Relaxed crystal structures

Ru3As2 (P63/mmc), relaxed in r2SCAN+rVV10:
{"group": "P6_3/mmc", "cell": {"a": 2.985, "c": 18.757}, "sites": [["Ru", "2c", "1/3", "2/3", 0.25], ["Ru", "4f", "1/3", "2/3", 0.0591], ["As", "4f", "1/3", "2/3", 0.6507]]}

Ru3As2 (P-4m2), relaxed in r2SCAN+rVV10:
{"group": "P-4m2", "cell": {"a": 3.422, "c": 6.58}, "sites": [["Ru", "1a", 0, 0, 0], ["Ru", "2g", 0, 0.5, 0.6322], ["As", "2g", 0, 0.5, 0.2548]]}

Ru2As (Pnma), relaxed in r2SCAN+rVV10:
{"group": "Pnma", "cell": {"a": 5.47, "b": 4.069, "c": 7.432}, "sites": [["Ru", "4c", 0.844, 0.25, 0.0738], ["Ru", "4c", 0.9839, 0.25, 0.7014], ["As", "4c", 0.2832, 0.25, 0.0985]]}

Ru3As2 (P2/m), relaxed in r2SCAN+rVV10:
{"group": "P2/m", "cell": {"a": 6.211, "b": 2.858, "c": 64.228, "beta": 90.11}, "sites": [["Ru", "1e", 0.5, 0.5, 0], ["Ru", "2m", 0.0009, 0, 0.0428], ["Ru", "2n", 0.5019, 0.5, 0.0856], ["Ru", "2m", 0.0028, 0, 0.1284], ["Ru", "2n", 0.5038, 0.5, 0.1712], ["Ru", "2m", 0.0046, 0, 0.214], ["Ru", "2n", 0.5058, 0.5, 0.2567], ["Ru", "2m", -0.0005, 0, 0.2999], ["Ru", "2n", 0.7008, 0.5, 0.3256], ["Ru", "2n", 0.1061, 0.5, 0.3353], ["Ru", "2m", 0.4302, 0, 0.3521], ["Ru", "2m", 0.8382, 0, 0.3579], ["Ru", "2n", 0.1531, 0.5, 0.3753], ["Ru", "2n", 0.5677, 0.5, 0.3834], ["Ru", "2m", 0.8818, 0, 0.3994], ["Ru", "2m", 0.2946, 0, 0.4072], ["Ru", "2n", 0.6107, 0.5, 0.4238], ["Ru", "2n", 0.0227, 0.5, 0.4313], ["Ru", "2m", 0.338, 0, 0.4479], ["Ru", "2m", 0.7501, 0, 0.4556], ["Ru", "2n", 0.0656, 0.5, 0.4719], ["Ru", "2n", 0.4785, 0.5, 0.4797], ["Ru", "2m", 0.7939, 0, 0.4961], ["As", "2n", 0.1344, 0.5, 0.0144], ["As", "2m", 0.6347, 0, 0.0284], ["As", "2m", 0.3672, 0, 0.0572], ["As", "2n", 0.8675, 0.5, 0.0712], ["As", "2n", 0.1362, 0.5, 0.1], ["As", "2m", 0.6367, 0, 0.1139], ["As", "2m", 0.3692, 0, 0.1428], ["As", "2n", 0.8693, 0.5, 0.1567], ["As", "2n", 0.138, 0.5, 0.1855], ["As", "2m", 0.6387, 0, 0.1995], ["As", "2m", 0.3718, 0, 0.2283], ["As", "2n", 0.8718, 0.5, 0.2423], ["As", "2n", 0.1381, 0.5, 0.2717], ["As", "2m", 0.6509, 0, 0.2841], ["As", "2m", 0.3806, 0, 0.3142]]}

Ru3As2 (Pm), relaxed in r2SCAN+rVV10:
{"group": "Pm", "cell": {"a": 6.221, "b": 2.853, "c": 68.768, "beta": 88.17}, "sites": [["Ru", "1a", 0.0945, 0, -0.2795], ["Ru", "1b", 0.5787, 0.5, -0.2399], ["Ru", "1a", 0.0647, 0, -0.1998], ["Ru", "1b", 0.5504, 0.5, -0.1599], ["Ru", "1a", 0.0362, 0, -0.1199], ["Ru", "1b", 0.5221, 0.5, -0.0799], ["Ru", "1a", 0.008, 0, -0.0399], ["Ru", "1b", 0.4939, 0.5, 0.0001], ["Ru", "1a", 0.9797, 0, 0.04], ["Ru", "1b", 0.4656, 0.5, 0.08], ["Ru", "1a", 0.9515, 0, 0.12], ["Ru", "1b", 0.4374, 0.5, 0.16], ["Ru", "1a", 0.9234, 0, 0.2], ["Ru", "1b", 0.4106, 0.5, 0.2399], ["Ru", "1a", 0.8966, 0, 0.2802], ["Ru", "1b", 0.3674, 0.5, 0.3182], ["Ru", "1a", 0.0205, 0, 0.3297], ["Ru", "1a", 0.6097, 0, 0.341], ["Ru", "1b", 0.2887, 0.5, 0.355], ["Ru", "1b", 0.8822, 0.5, 0.3613], ["Ru", "1a", 0.5583, 0, 0.3778], ["Ru", "1a", 0.1426, 0, 0.3849], ["Ru", "1b", 0.823, 0.5, 0.3999], ["Ru", "1b", 0.4069, 0.5, 0.4074], ["Ru", "1a", 0.0857, 0, 0.4227], ["Ru", "1a", 0.672, 0, 0.4299], ["Ru", "1b", 0.3518, 0.5, 0.4451], ["Ru", "1b", 0.9365, 0.5, 0.4525], ["Ru", "1a", 0.6154, 0, 0.4678], ["Ru", "1a", 0.2002, 0, 0.475], ["Ru", "1b", 0.8799, 0.5, 0.4904], ["Ru", "1b", 0.4655, 0.5, 0.4976], ["Ru", "1a", 0.1444, 0, 0.5129], ["Ru", "1a", 0.7297, 0, 0.5202], ["Ru", "1b", 0.4089, 0.5, 0.5355], ["Ru", "1b", -0.0066, 0.5, 0.5428], ["Ru", "1a", 0.6726, 0, 0.5581], ["Ru", "1a", 0.2583, 0, 0.5653], ["Ru", "1b", 0.9387, 0.5, 0.5807], ["Ru", "1b", 0.5241, 0.5, 0.5879], ["Ru", "1a", 0.2019, 0, 0.6032], ["Ru", "1a", 0.7856, 0, 0.6105], ["Ru", "1b", 0.4655, 0.5, 0.6259], ["Ru", "1b", 0.0531, 0.5, 0.6329], ["Ru", "1a", 0.7339, 0, 0.6484], ["Ru", "1a", 0.3224, 0, 0.6559], ["Ru", "1b", -0.0041, 0.5, 0.6693], ["Ru", "1b", 0.5915, 0.5, 0.6789], ["As", "1b", 0.246, 0.5, -0.3054], ["As", "1a", 0.4542, 0, -0.2663], ["As", "1a", 0.7332, 0, -0.2948], ["As", "1b", 0.2079, 0.5, -0.2263], ["As", "1b", 0.95, 0.5, -0.2532], ["As", "1a", 0.4257, 0, -0.1864], ["As", "1a", 0.7035, 0, -0.2133], ["As", "1b", 0.1799, 0.5, -0.1464], ["As", "1b", 0.9211, 0.5, -0.1733], ["As", "1a", 0.3973, 0, -0.1064], ["As", "1a", 0.6751, 0, -0.1333], ["As", "1b", 0.1516, 0.5, -0.0664], ["As", "1b", 0.8927, 0.5, -0.0933], ["As", "1a", 0.369, 0, -0.0264], ["As", "1a", 0.6469, 0, -0.0534], ["As", "1b", 0.1233, 0.5, 0.0135], ["As", "1b", 0.8645, 0.5, -0.0134], ["As", "1a", 0.3408, 0, 0.0535], ["As", "1a", 0.6186, 0, 0.0266], ["As", "1b", 0.095, 0.5, 0.0935], ["As", "1b", 0.8362, 0.5, 0.0666], ["As", "1a", 0.3125, 0, 0.1335], ["As", "1a", 0.5904, 0, 0.1066], ["As", "1b", 0.0668, 0.5, 0.1735], ["As", "1b", 0.808, 0.5, 0.1465], ["As", "1a", 0.2843, 0, 0.2134], ["As", "1a", 0.5621, 0, 0.1865], ["As", "1b", 0.0371, 0.5, 0.2537], ["As", "1b", 0.7803, 0.5, 0.2265], ["As", "1a", 0.2589, 0, 0.292], ["As", "1a", 0.5418, 0, 0.266], ["As", "1b", 0.7617, 0.5, 0.309]]}

Ru3As2 (P21/m), relaxed in r2SCAN+rVV10:
{"group": "P2_1/m", "cell": {"a": 5.524, "b": 3.852, "c": 6.83, "beta": 86.62}, "sites": [["Ru", "2e", 0.8313, 0.25, 0.066], ["Ru", "2e", 1.0027, 0.25, 0.6693], ["Ru", "2e", 0.4894, 0.25, 0.7614], ["As", "2e", 0.2624, 0.25, 0.1312], ["As", "2e", 0.7117, 0.25, 0.4222]]}

Ru3As2 (C2/m), relaxed in r2SCAN+rVV10:
{"group": "C2/m", "cell": {"a": 12.932, "b": 3.713, "c": 7.13, "beta": 121.75}, "sites": [["Ru", "2a", 0, 0, 0], ["Ru", "2d", 0, 0.5, 0.5], ["Ru", "4i", 0.2483, 0, 0.3298], ["Ru", "4i", 0.3523, 0, 1.0404], ["As", "4i", 0.1381, 0, 0.7313], ["As", "4i", 0.4044, 0, 0.7276]]}

Ru3As2 (P-1), relaxed in r2SCAN+rVV10:
{"group": "P-1", "cell": {"a": 5.407, "b": 6.245, "c": 34.659, "alpha": 90.99, "beta": 93.23, "gamma": 90.01}, "sites": [["Ru", "1e", 0.5, 0.5, 0], ["Ru", "2i", 0.0155, 0.0041, 0.0432], ["Ru", "2i", 0.5309, 0.508, 0.0863], ["Ru", "2i", 0.046, 0.012, 0.1295], ["Ru", "2i", 0.5628, 0.5167, 0.1727], ["Ru", "2i", 0.0767, 0.017, 0.2153], ["Ru", "2i", 0.5912, 0.5216, 0.2577], ["Ru", "2i", 0.0827, 0.0414, 0.303], ["Ru", "2i", 0.3842, 0.7062, 0.3259], ["Ru", "2i", 0.1932, 0.3716, 0.3608], ["Ru", "2i", 0.6997, 0.3771, 0.3517], ["Ru", "2i", 0.2152, 0.9626, 0.3736], ["Ru", "2i", 0.7153, 0.9621, 0.3691], ["Ru", "2i", -0.0373, 0.6479, 0.4009], ["Ru", "2i", 0.4756, 0.6465, 0.3998], ["Ru", "2i", -0.0442, 0.2429, 0.4166], ["Ru", "2i", 0.4701, 0.2339, 0.416], ["Ru", "2i", 0.2299, 0.9277, 0.4483], ["Ru", "2i", 0.7311, 0.9263, 0.4464], ["Ru", "2i", 0.2395, 0.5192, 0.4614], ["Ru", "2i", 0.7373, 0.5202, 0.4623], ["Ru", "2i", -0.0018, 0.2046, 0.4926], ["Ru", "2i", 0.4974, 0.206, 0.492], ["As", "2i", 0.33, 0.8661, 0], ["As", "2i", 0.1855, 0.3702, 0.0431], ["As", "2i", 0.8456, 0.638, 0.0432], ["As", "2i", 0.3609, 0.8742, 0.0864], ["As", "2i", 0.7009, 0.142, 0.0863], ["As", "2i", 0.2168, 0.3783, 0.1294], ["As", "2i", 0.8767, 0.6463, 0.1297], ["As", "2i", 0.3915, 0.8819, 0.1726], ["As", "2i", 0.7309, 0.1497, 0.1725], ["As", "2i", 0.2465, 0.3874, 0.215], ["As", "2i", 0.9083, 0.654, 0.217], ["As", "2i", 0.4097, 0.8916, 0.2608], ["As", "2i", 0.7637, 0.1557, 0.2586], ["As", "2i", 0.35, 0.3332, 0.2998], ["As", "2i", 0.87, 0.6955, 0.3192]]}

Ru3As2 (P-1), relaxed in r2SCAN+rVV10:
{"group": "P-1", "cell": {"a": 5.653, "b": 6.335, "c": 33.324, "alpha": 90.49, "beta": 88.5, "gamma": 90.14}, "sites": [["Ru", "2i", 0.9966, 0.7972, 0.0252], ["Ru", "2i", 0.4967, 0.7046, 0.0251], ["Ru", "2i", 0.9872, 0.2073, 0.0751], ["Ru", "2i", 0.4873, 0.2994, 0.0754], ["Ru", "2i", 0.9815, 0.8021, 0.1255], ["Ru", "2i", 0.4813, 0.7088, 0.126], ["Ru", "2i", 0.9724, 0.2111, 0.1768], ["Ru", "2i", 0.4725, 0.3038, 0.1761], ["Ru", "2i", 0.9653, 0.8043, 0.2264], ["Ru", "2i", 0.4655, 0.7142, 0.2251], ["Ru", "2i", 0.9602, 0.2129, 0.2762], ["Ru", "2i", 0.4599, 0.3124, 0.2766], ["Ru", "2i", 0.935, 0.8064, 0.3283], ["Ru", "2i", 0.435, 0.723, 0.3299], ["Ru", "2i", 0.9534, 0.2157, 0.3705], ["Ru", "2i", 0.4558, 0.3175, 0.3714], ["Ru", "2i", 0.8963, 0.8064, 0.4227], ["Ru", "2i", 0.3842, 0.7901, 0.4231], ["Ru", "2i", 0.886, 0.3855, 0.4393], ["Ru", "2i", 0.3794, 0.3741, 0.4418], ["Ru", "2i", 0.1206, 0.0603, 0.4676], ["Ru", "2i", 0.6367, 0.0636, 0.4695], ["Ru", "2i", 0.1256, 0.6522, 0.484], ["Ru", "2i", 0.6285, 0.6564, 0.4809], ["As", "2i", 0.8006, 0.4316, 0.0251], ["As", "2i", 0.3008, 0.0707, 0.0252], ["As", "2i", 0.1841, 0.573, 0.0754], ["As", "2i", 0.6834, 0.9331, 0.0755], ["As", "2i", 0.7857, 0.4346, 0.1258], ["As", "2i", 0.2848, 0.0756, 0.1258], ["As", "2i", 0.1674, 0.577, 0.1759], ["As", "2i", 0.6692, 0.9392, 0.1758], ["As", "2i", 0.77, 0.4414, 0.2264], ["As", "2i", 0.2711, 0.0788, 0.2262], ["As", "2i", 0.1556, 0.5855, 0.277], ["As", "2i", 0.6518, 0.9373, 0.2768], ["As", "2i", 0.7547, 0.4514, 0.3255], ["As", "2i", 0.2534, 0.0781, 0.3256], ["As", "2i", 0.1247, 0.5705, 0.379], ["As", "2i", 0.6302, 0.9729, 0.3761]]}

Ru3As2 (P21/c), relaxed in r2SCAN+rVV10:
{"group": "P2_1/c", "cell": {"a": 29.503, "b": 5.64, "c": 7.094, "beta": 96.26}, "sites": [["Ru", "4e", 0.0012, 0.003, 0.2903], ["Ru", "4e", 0.0931, 0.0074, 0.5326], ["Ru", "4e", 0.1126, 0.5076, 0.6042], ["Ru", "4e", 0.2047, 0.5137, 0.4407], ["Ru", "4e", 0.2049, 0.5008, 0.8451], ["Ru", "4e", 0.258, 0.6661, 0.1668], ["Ru", "4e", 0.3011, 0.5113, 0.488], ["Ru", "4e", 0.3013, 0.5075, 0.8855], ["Ru", "4e", 0.3445, 0.6663, 0.206], ["Ru", "4e", 0.3974, 0.4999, 0.9317], ["Ru", "4e", 0.3978, 0.5152, 0.5275], ["Ru", "4e", 0.4893, 0.5075, 0.7766], ["As", "4e", 0.0337, 0.1827, 0.0165], ["As", "4e", 0.0692, 0.7061, 0.3069], ["As", "4e", 0.1372, 0.2174, 0.8359], ["As", "4e", 0.1701, 0.6751, 0.1234], ["As", "4e", 0.249, 0.25, 0.1553], ["As", "4e", 0.3535, 0.2501, 0.2001], ["As", "4e", 0.4326, 0.6729, 0.2412], ["As", "4e", 0.4651, 0.217, 0.9852]]}
